Relaxed structures: Sr2Cu6As5

Films of Sr2Cu6As5 with (101) faces were cut to different thicknesses. Each has the bulk's composition, and bare surfaces. Indices refer to the conventional cell of the ordered crystal (I4/mmm). The in-plane lattice was held at the bulk's, and all atoms relaxed.

The (101) surface of Sr2Cu6As5 (I4/mmm), 4.1 Å film, relaxed in r2SCAN:
13
Lattice="13.44 -0.0078 0 -0.6579 4.1613 0 0 0 16.6998" pbc="T T F"
As 1.91 2.435 6.27
Cu 1.156 0.183 6.63
As 4.379 2.825 7.121
Cu 5.786 0.915 7.571
Cu 0.111 2.15 7.819
Sr 8.488 3.475 7.952
As 12.127 4.05 8.35
Sr 2.983 0.472 8.748
Cu 11.36 1.796 8.88
Cu 5.685 3.031 9.129
As 7.092 1.121 9.579
Cu 10.316 3.764 10.07
As 9.561 1.512 10.43

The (101) surface of Sr2Cu6As5 (I4/mmm), 4.1 Å film, relaxed in PBEsol:
13
Lattice="13.3511 0.0006 0 -0.651 4.1176 0 0 0 16.6998" pbc="T T F"
As 1.93 2.415 6.3
Cu 1.174 0.186 6.691
As 4.396 2.805 7.07
Cu 5.798 0.917 7.569
Cu 0.149 2.134 7.876
Sr 8.364 3.433 7.929
As 12.049 4.015 8.35
Sr 3.034 0.48 8.771
Cu 11.249 1.778 8.824
Cu 5.6 2.996 9.131
As 7.001 1.107 9.63
Cu 10.224 3.727 10.009
As 9.468 1.497 10.4

The (101) surface of Sr2Cu6As5 (I4/mmm), 8.2 Å film, relaxed in r2SCAN:
26
Lattice="13.44 -0.0078 0 -0.6579 4.1613 0 0 0 20.8165" pbc="T T F"
As 2.19 2.479 6.24
Cu 1.347 0.213 6.558
As 4.579 2.857 6.925
Cu 5.803 0.917 7.524
As 11.942 4.021 7.556
Cu 0.41 2.198 7.828
Sr 8.83 3.529 8.247
Sr 3.199 0.506 8.872
Cu 11.809 1.867 9.07
Cu 5.387 2.984 9.321
As 7.045 1.114 9.51
Cu 0.101 0.016 9.769
As 0.889 2.273 10.33
As 9.927 1.569 10.486
Cu 10.715 3.827 11.047
As 3.77 2.729 11.306
Cu 5.429 0.858 11.495
Cu 12.447 1.968 11.747
Sr 7.616 3.337 11.945
Sr 1.986 0.314 12.57
Cu 10.405 1.645 12.989
Cu 5.013 2.925 13.293
As 11.656 3.976 13.26
As 6.237 0.986 13.891
Cu 9.469 3.63 14.259
As 8.626 1.364 14.577

The (101) surface of Sr2Cu6As5 (I4/mmm), 8.2 Å film, relaxed in PBEsol:
26
Lattice="13.3511 0.0006 0 -0.651 4.1176 0 0 0 20.8165" pbc="T T F"
As 2.168 2.453 6.286
Cu 1.328 0.21 6.632
As 4.577 2.834 6.959
Cu 5.813 0.919 7.554
As 11.867 3.986 7.666
Cu 0.438 2.179 7.933
Sr 8.739 3.492 8.213
Sr 3.199 0.506 8.872
Cu 11.699 1.85 9.106
Cu 5.345 2.955 9.355
As 7.025 1.111 9.548
Cu 0.133 0.021 9.874
As 9.766 1.544 10.443
As 0.981 2.265 10.373
Cu 10.613 3.788 10.942
As 3.722 2.699 11.268
Cu 5.401 0.854 11.462
Cu 12.399 1.96 11.711
Sr 7.548 3.304 11.944
Sr 2.008 0.317 12.604
Cu 10.309 1.63 12.883
As 11.58 3.941 13.15
Cu 4.934 2.89 13.263
As 6.169 0.975 13.858
Cu 9.419 3.599 14.185
As 8.579 1.356 14.531

The (101) surface of Sr2Cu6As5 (I4/mmm), 12.4 Å film, relaxed in r2SCAN:
39
Lattice="13.44 -0.0078 0 -0.6579 4.1613 0 0 0 24.9332" pbc="T T F"
As 2.184 2.478 6.347
Cu 1.362 0.215 6.743
As 4.608 2.861 7.036
Cu 5.949 0.94 7.295
As 11.93 4.019 7.682
Sr 8.608 3.494 7.798
Cu 0.563 2.222 8.149
Cu 11.627 1.838 8.818
Sr 3.344 0.529 8.91
As 7.167 1.133 9.31
Cu 5.516 3.005 9.485
Cu 0.254 0.04 9.923
As 9.618 1.521 10.177
Cu 10.583 3.806 10.181
As 1.164 2.317 10.507
Cu 5.589 0.884 11.225
Cu 12.359 1.954 11.333
As 3.931 2.754 11.326
Sr 7.946 3.389 12.104
As 11.471 3.946 12.467
Sr 2.215 0.35 12.829
As 6.229 0.985 13.607
Cu 11.241 1.777 13.601
Cu 4.571 2.855 13.708
As 8.996 1.422 14.427
As 0.542 2.218 14.756
Cu 12.359 4.087 14.752
Cu 9.907 3.699 15.01
Cu 4.645 0.734 15.448
As 2.993 2.606 15.623
Sr 6.817 3.21 16.023
Cu 11.974 1.893 16.115
Cu 9.597 1.517 16.785
Sr 1.553 0.245 17.135
As 11.012 3.874 17.251
Cu 4.212 2.799 17.639
As 5.553 0.878 17.897
Cu 8.798 3.524 18.19
As 7.977 1.261 18.586

The (101) surface of Sr2Cu6As5 (I4/mmm), 12.4 Å film, relaxed in PBEsol:
39
Lattice="13.3511 0.0006 0 -0.651 4.1176 0 0 0 24.9332" pbc="T T F"
As 2.203 2.459 6.401
Cu 1.39 0.22 6.811
As 4.637 2.843 7.078
Cu 5.978 0.945 7.381
As 11.881 3.989 7.704
Sr 8.565 3.464 7.849
Cu 0.6 2.205 8.216
Cu 11.568 1.829 8.835
Sr 3.365 0.532 8.94
As 7.17 1.134 9.39
Cu 5.5 2.98 9.492
Cu 0.313 0.05 9.918
Cu 10.563 3.78 10.177
As 9.619 1.521 10.259
As 1.207 2.301 10.56
Cu 5.573 0.881 11.24
Cu 12.29 1.943 11.328
As 3.912 2.729 11.329
Sr 7.879 3.356 12.084
As 11.398 3.912 12.467
Sr 2.216 0.35 12.85
As 6.184 0.978 13.604
Cu 11.157 1.764 13.605
Cu 4.522 2.825 13.693
As 8.889 1.405 14.373
As 0.476 2.186 14.674
Cu 12.233 4.044 14.756
Cu 9.782 3.657 15.015
Cu 4.596 0.727 15.441
As 2.925 2.573 15.543
Sr 6.731 3.174 15.993
Cu 11.878 1.878 16.098
Cu 9.495 1.501 16.717
Sr 1.53 0.242 17.084
As 10.914 3.836 17.229
Cu 4.118 2.761 17.553
As 5.459 0.863 17.856
Cu 8.705 3.487 18.123
As 7.893 1.248 18.532
